Relaxed surfaces of Mg2Rh (I4/mmm)

Miller indices refer to the conventional cell with roughly a = 3.2 Å, c = 10.1 Å. A slab's termination, or an adsorbate's site, needn't be the most stable one. Unless it was free, the lattice is the bulk crystal's, which may come from another functional.

A (001) slab (4 Mg and 2 Rh atoms), relaxed in RPBE:
6
Lattice="3.2327 0 0 0 3.2327 0 0 0 22.4236" pbc="T T F"
Mg 0 0 7.18
Rh 1.616 1.616 8.622
Mg 0 0 10.103
Mg 1.616 1.616 12.321
Rh 0 0 13.802
Mg 1.616 1.616 15.243

A (001) slab with H added as an adsorbate (1 H, 16 Mg and 8 Rh atoms), relaxed in RPBE with the first 12 atoms held:
25
Lattice="6.4653 0 0 0 6.4653 0 0 0 22.4236" pbc="T T F"
Mg 0 0 5.93
Mg 3.233 0 5.93
Mg 0 3.233 5.93
Mg 3.233 3.233 5.93
Rh 1.616 1.616 7.372
Rh 4.849 1.616 7.372
Rh 1.616 4.849 7.372
Rh 4.849 4.849 7.372
Mg 0 0 8.853
Mg 3.233 0 8.853
Mg 0 3.233 8.853
Mg 3.233 3.233 8.853
Mg 1.607 1.607 11.068
Mg 4.865 1.608 11.068
Mg 1.608 4.865 11.068
Mg 4.865 4.865 11.067
Rh 3.238 3.238 12.542
Rh 3.238 0.004 12.553
Rh 0.004 3.238 12.553
Rh 0.004 0.004 12.709
Mg 1.658 1.658 14.01
Mg 4.817 1.658 14.01
Mg 1.658 4.817 14.01
Mg 4.816 4.816 14.01
H 0.002 0.002 14.4

A (001) slab with S added as an adsorbate (16 Mg, 8 Rh and 1 S atoms), relaxed in RPBE with the first 12 atoms held:
25
Lattice="6.4653 0 0 0 6.4653 0 0 0 22.4236" pbc="T T F"
Mg 0 0 5.93
Mg 3.233 0 5.93
Mg 0 3.233 5.93
Mg 3.233 3.233 5.93
Rh 1.616 1.616 7.372
Rh 4.849 1.616 7.372
Rh 1.616 4.849 7.372
Rh 4.849 4.849 7.372
Mg 0 0 8.853
Mg 3.233 0 8.853
Mg 0 3.233 8.853
Mg 3.233 3.233 8.853
Mg 1.626 1.626 11.059
Mg 4.839 1.626 11.059
Mg 1.626 4.839 11.059
Mg 4.839 4.839 11.059
Rh 0 0 12.431
Rh 3.233 0 12.468
Rh 0 3.233 12.468
Rh 3.233 3.233 12.61
Mg 1.6 1.6 14.024
Mg 4.865 1.6 14.024
Mg 1.6 4.865 14.024
Mg 4.865 4.865 14.024
S 0 0 15.264
